Relaxed structures from a DFT study of gaseous IrCl(NH2); name: amidochloroiridium

They can include metastable forms and fragments. An ion may have rearranged or come apart. Learned potentials proposed many of the starting structures.

The neutral form of IrCl(NH2) (1 Cl, 2 H, 1 Ir and 1 N atoms, doublet), relaxed in ωB97X-D3(BJ):
5
pbc="F F F"
Ir -0.451 0.725 -0.484
Cl -2.382 1.783 -0.303
N 0.77 -0.554 0.057
H 0.644 -1.549 -0.094
H 1.42 -0.404 0.823

The cation of IrCl(NH2) (1 Cl, 2 H, 1 Ir and 1 N atoms, charge +1, triplet), relaxed in ωB97X-D3(BJ):
5
pbc="F F F"
Ir 0.424 -0.927 -0.551
Cl -1.073 -1.206 -2.03
N 0.336 0.414 0.67
H -0.271 0.348 1.487
H 0.584 1.372 0.424

The anion of IrCl(NH2) (1 Cl, 2 H, 1 Ir and 1 N atoms, charge -1, triplet), relaxed in ωB97X-D3(BJ):
5
pbc="F F F"
Ir -0.683 0.601 -0.199
Cl -2.376 2.111 -0.719
N 0.738 -0.656 0.225
H 0.662 -1.66 0.149
H 1.659 -0.396 0.545
